Relaxed structures: V2WSi6

Films of V2WSi6 with (001) faces were cut to different thicknesses. Each has the bulk's composition, and bare surfaces. Indices refer to the conventional cell of the ordered crystal (C222). On the hexagonal axes of the simpler crystal in which V and W aren't told apart, (001) is of the type {0001}. The in-plane lattice was held at the bulk's, and all atoms relaxed.

The (001) surface of V2WSi6 (C222), 6.4 Å film, relaxed in r2SCAN:
9
Lattice="4.5684 -0.0009 0 -2.2733 3.9627 0 0 0 17.3055" pbc="T T F"
Si 1.134 0.596 6.424
Si 1.161 3.366 6.424
V -1.137 1.981 6.637
W 0 0 8.653
Si 2.255 1.339 8.653
Si 0.04 2.623 8.653
V 2.284 0 10.669
Si -0.047 1.28 10.882
Si 2.342 2.681 10.882

The (001) surface of V2WSi6 (C222), 6.4 Å film, relaxed in PBEsol:
9
Lattice="4.5618 0.0001 0 -2.2692 3.9574 0 0 0 17.3055" pbc="T T F"
Si 1.13 0.618 6.43
Si 1.162 3.34 6.43
V -1.135 1.979 6.636
W 0 0 8.653
Si 2.258 1.335 8.653
Si 0.035 2.623 8.653
V 2.281 0 10.669
Si -0.026 1.288 10.875
Si 2.319 2.67 10.875

The (001) surface of V2WSi6 (C222), 12.7 Å film, spin-polarized, relaxed in r2SCAN:
18
Lattice="4.5684 -0.0009 0 -2.2733 3.9627 0 0 0 23.6721" pbc="T T F"
Si 1.118 0.633 6.427
Si 1.178 3.329 6.427
V -1.137 1.981 6.575
Si 2.266 1.326 8.644
Si 0.03 2.636 8.644
W 0 0 8.658
V 2.284 0 10.777
Si 0.033 1.363 10.803
Si 2.262 2.599 10.803
Si 1.166 0.707 12.869
V -1.137 1.981 12.896
Si 1.129 3.255 12.869
W 0 0 15.014
Si 2.272 1.337 15.028
Si 0.023 2.625 15.028
V 2.284 0 17.097
Si -0.007 1.284 17.245
Si 2.302 2.678 17.245

The (001) surface of V2WSi6 (C222), 12.7 Å film, spin-polarized, relaxed in PBEsol:
18
Lattice="4.5618 0.0001 0 -2.2692 3.9574 0 0 0 23.6721" pbc="T T F"
Si 1.121 0.629 6.433
Si 1.171 3.328 6.433
V -1.135 1.979 6.629
Si 2.256 1.323 8.64
Si 0.037 2.634 8.64
W 0 0 8.669
V 2.281 0 10.773
Si 0.029 1.365 10.802
Si 2.264 2.593 10.802
Si 1.17 0.704 12.87
V -1.135 1.979 12.899
Si 1.123 3.254 12.87
W 0 0 15.003
Si 2.267 1.343 15.033
Si 0.026 2.615 15.033
V 2.281 0 17.043
Si -0.012 1.286 17.239
Si 2.304 2.672 17.239

The (001) surface of V2WSi6 (C222), 19.1 Å film, relaxed in r2SCAN:
27
Lattice="4.5684 -0.0009 0 -2.2733 3.9627 0 0 0 30.0387" pbc="T T F"
Si 1.114 0.612 6.421
Si 1.181 3.35 6.421
V -1.137 1.981 6.627
Si 2.255 1.326 8.631
Si 0.04 2.636 8.631
W 0 0 8.672
V 2.284 0 10.772
Si 0.033 1.374 10.796
Si 2.262 2.588 10.796
Si 1.159 0.707 12.863
V -1.137 1.981 12.9
Si 1.136 3.255 12.863
W 0 0 15.019
Si 2.27 1.331 15.019
Si 0.025 2.631 15.019
V 2.284 0 17.138
Si 0.037 1.358 17.176
Si 2.258 2.604 17.176
Si 1.176 0.712 19.243
Si 1.12 3.25 19.243
V -1.137 1.981 19.267
W 0 0 21.366
Si 2.267 1.346 21.408
Si 0.028 2.616 21.408
V 2.284 0 23.411
Si -0.023 1.271 23.618
Si 2.319 2.691 23.618

The (001) surface of V2WSi6 (C222), 19.1 Å film, relaxed in PBEsol:
27
Lattice="4.5618 0.0001 0 -2.2692 3.9574 0 0 0 30.0387" pbc="T T F"
Si 1.116 0.622 6.429
Si 1.176 3.335 6.429
V -1.135 1.979 6.634
Si 2.256 1.323 8.637
Si 0.037 2.634 8.637
W 0 0 8.673
V 2.281 0 10.772
Si 0.027 1.369 10.799
Si 2.265 2.589 10.799
Si 1.159 0.701 12.865
V -1.135 1.979 12.902
Si 1.134 3.256 12.865
W 0 0 15.019
Si 2.269 1.328 15.019
Si 0.023 2.629 15.019
V 2.281 0 17.136
Si 0.032 1.354 17.174
Si 2.261 2.603 17.174
Si 1.174 0.705 19.24
Si 1.119 3.253 19.24
V -1.135 1.979 19.266
W 0 0 21.365
Si 2.267 1.342 21.402
Si 0.025 2.615 21.402
V 2.281 0 23.405
Si -0.016 1.278 23.61
Si 2.308 2.68 23.61
